Relaxed surfaces of Sr2Nb2O7 (Cmc21)

Miller indices refer to the conventional cell with roughly a = 4.0 Å, b = 26.9 Å, c = 5.7 Å. A slab's termination, or an adsorbate's site, needn't be the most stable one. Unless it was free, the lattice is the bulk crystal's, which may come from another functional.

A (041) slab (12 Nb, 42 O and 12 Sr atoms), relaxed in r2SCAN with the first 22 atoms held:
66
Lattice="3.961 0 0 -1.9805 17.6698 0 0 0 28.2296" pbc="T T F"
Sr 0 6.647 12.063
O 1.98 13.786 12.141
Sr 0 15.918 12.189
O 0 0.554 12.447
O 0 3.91 12.679
O 1.98 7.822 13.11
Nb 1.98 9.578 13.587
O 0 9.932 13.55
O 1.98 11.844 14.122
Nb 1.98 13.673 14.098
O 0 13.972 14.053
O 1.98 15.962 14.054
Nb 0 0.243 14.25
O 1.98 0.152 14.537
Nb 0 4.105 14.487
O 0 5.973 14.492
O 1.98 4.014 14.831
O 0 2.082 14.973
O 1.98 9.289 15.433
Sr 1.98 6.784 15.716
O 1.98 14.099 16.028
Sr 0 15.675 16.167
O 1.981 10.584 7.908
Sr 0 12.151 8.044
Sr 0 3.18 8.067
O 1.981 4.509 8.078
O 1.981 13.982 8.056
O 0 0.66 8.167
O 0 6.107 9.131
Nb 1.98 6.013 9.256
O 1.981 8 9.524
Nb 1.98 9.924 9.636
O 0 10.207 9.758
Nb 0 0.394 9.921
Nb 1.981 14.139 9.853
O 1.98 12.184 9.981
O 0 14.087 10.15
O 0 2.318 10.247
O 1.981 0.369 10.39
O 1.98 16.079 10.429
O 1.981 5.401 10.962
Sr 1.981 2.662 11.694
O 1.981 10.22 11.653
Sr 0 11.892 11.754
Sr 0 10.842 16.074
O 1.98 17.564 16.532
Sr 1.98 1.848 16.556
O 0 4.386 16.773
O 0 7.59 17.164
O 1.98 11.456 17.517
O 0 13.501 17.811
Nb 1.981 13.28 18.111
O 1.981 15.457 18.426
O 0 17.629 18.382
Nb 0 4.031 18.536
Nb 1.98 17.255 18.519
O 0 2.077 18.553
O 1.981 3.762 18.893
Nb 0 7.509 18.969
O 1.98 7.506 19.147
O 0 5.609 19.581
O 0 9.22 19.792
Sr 1.981 10.433 19.75
O 1.981 12.816 19.841
Sr 1.98 1.534 20.218
O 0 0.151 20.33

A (110) slab (12 Nb, 42 O and 12 Sr atoms), relaxed in r2SCAN:
66
Lattice="5.7362 0 0 0 13.584 0 0 0 27.0958" pbc="T T F"
O 1.326 0.545 7.358
O 2.882 3.259 7.568
Nb 1.384 2.209 8.02
O 5.466 3.034 8.065
O 5.21 6.018 8.147
Nb 4.035 4.681 8.493
O 2.616 5.817 8.694
Sr 3.71 8.057 8.766
O 1.724 9.882 8.998
Sr 1.494 12.463 9.262
O 4.274 12.638 9.42
O 1.641 1.73 9.821
Sr 4.324 1.596 10.016
O 4.388 4.228 10.281
Sr 0.916 5.925 10.455
O 5.458 8.253 10.472
Nb 1.238 9.335 10.694
O 2.45 7.89 10.774
O 0.275 11.119 11.087
Nb 4.27 12.068 11.185
O 3.071 10.659 11.291
O 0.024 0.216 11.523
O 2.821 13.409 11.526
Nb 1.443 1.494 11.977
O 3.163 2.456 11.991
O 0.224 2.869 12.234
O 2.522 5.268 12.297
Nb 4.048 4.301 12.404
O 5.273 5.717 12.506
Sr 3.991 7.922 12.693
O 1.188 9.214 12.868
Sr 1.473 11.865 13.209
O 4.483 12.109 13.326
O 1.615 0.898 13.77
Sr 4.341 1.141 13.886
O 4.056 3.792 14.228
Sr 1.123 5.085 14.402
O 2.405 7.29 14.59
Nb 1.18 8.706 14.692
O 5.39 7.739 14.799
O 3.092 10.137 14.862
O 0.295 10.55 15.105
Nb 4.311 11.513 15.119
O 2.892 12.79 15.573
O 5.689 13.181 15.57
O 0.203 2.348 15.804
Nb 1.402 0.938 15.911
O 3.143 1.887 16.009
O 5.318 5.116 16.322
Nb 4.106 3.671 16.402
O 2.59 4.753 16.624
Sr 3.784 7.081 16.641
O 1.52 8.779 16.815
Sr 1.456 11.411 17.08
O 4.509 11.276 17.275
O 1.406 0.369 17.676
Sr 4.363 0.544 17.834
O 4.592 3.124 18.098
Sr 0.842 4.95 18.329
O 5.484 7.19 18.402
Nb 1.167 8.325 18.603
O 2.342 6.989 18.949
O 2.598 9.973 19.031
Nb 4.252 10.798 19.076
O 0.014 9.748 19.528
O 4.194 12.461 19.738

A (131) slab (16 Nb, 56 O and 16 Sr atoms), relaxed in r2SCAN with the first 34 atoms held:
88
Lattice="6.9709 0 0 3.376 14.3006 0 0 0 27.3375" pbc="T T F"
Sr 4.23 6.719 11.627
O 5.681 10.77 11.606
O 2.45 3.858 11.839
O 3.153 9.305 11.776
Sr 6.902 2.139 11.924
Nb 3.412 2.309 11.983
O 4.608 0.364 12.154
O 1.905 6.612 12.441
Sr 7.715 8.85 12.402
Nb 9.149 13.115 12.445
Sr 5.667 13.282 12.51
O 6.916 4.645 12.846
Nb 4.39 9.977 12.929
O 5.391 8.409 13.094
O 3.613 11.903 13.059
O 4.847 2.843 13.231
O 2.418 1.48 13.511
O 6.968 0.194 13.826
O 4.388 5.658 13.918
O 8.154 12.767 14.149
Nb 5.624 4.402 14.37
O 5.935 10.906 14.403
Sr 1.979 5.605 14.69
O 3.431 9.656 14.669
O 7.873 8.191 14.839
O 7.17 2.744 14.902
Sr 4.651 1.025 14.987
Nb 1.162 1.195 15.046
O 5.733 13.55 15.217
O 6.626 5.498 15.504
Sr 5.465 7.736 15.465
Nb 6.898 12 15.508
Sr 3.417 12.168 15.572
O 4.665 3.53 15.909
O 1.901 6.743 7.413
O 4.635 2.197 7.814
O 2.202 0.631 8.082
O 4.643 4.866 8.203
Nb 3.31 6.271 8.445
O 7.85 11.692 8.526
O 3.32 13.063 8.529
Sr 6.697 7.86 8.596
O 5.389 10.197 8.721
Sr 7.915 14.067 8.726
Sr 2.269 2.897 8.812
Nb 5.647 3.172 8.943
O 4.247 7.696 9.05
O 6.876 1.68 9.206
Nb 4.494 14.147 9.354
Sr 2.993 10.656 9.487
Nb 6.649 11 9.743
O 7.233 4.202 9.827
O 2.496 5.683 9.999
O 7.752 9.438 10.001
O 5.871 12.941 9.973
O 4.677 2.929 10.49
O 2.323 1.353 10.733
O 6.666 6.754 10.823
O 3.501 13.944 11.197
Nb 7.861 5.462 11.345
O 8.305 11.939 11.326
Nb 2.196 8.855 15.908
O 3.132 7.262 16.135
O 2.604 1.745 16.24
O 8.234 10.659 16.231
O 0.133 0.399 16.552
O 8.281 13.138 16.791
O 2.121 4.711 17.029
O 3.98 9.498 17.27
O 5.733 11.756 17.388
Nb 3.286 3.317 17.555
Sr 6.696 3.786 17.562
O 8.35 8.528 17.812
O 4.927 1.819 17.926
O 5.698 7.106 18.045
Nb 5.571 0.103 18.211
Sr 2.135 0.229 18.266
Sr 3.213 6.434 18.441
Nb 4.83 10.505 18.494
O 4.418 4.415 18.553
O 2.055 2.587 18.708
Sr 8.14 11.34 18.725
Nb 7.038 7.889 18.963
O 7.625 13.605 19.266
O 3.42 14.147 19.25
O 3.495 11.186 19.438
O 6.254 9.64 19.54
O 7.982 6.743 19.937
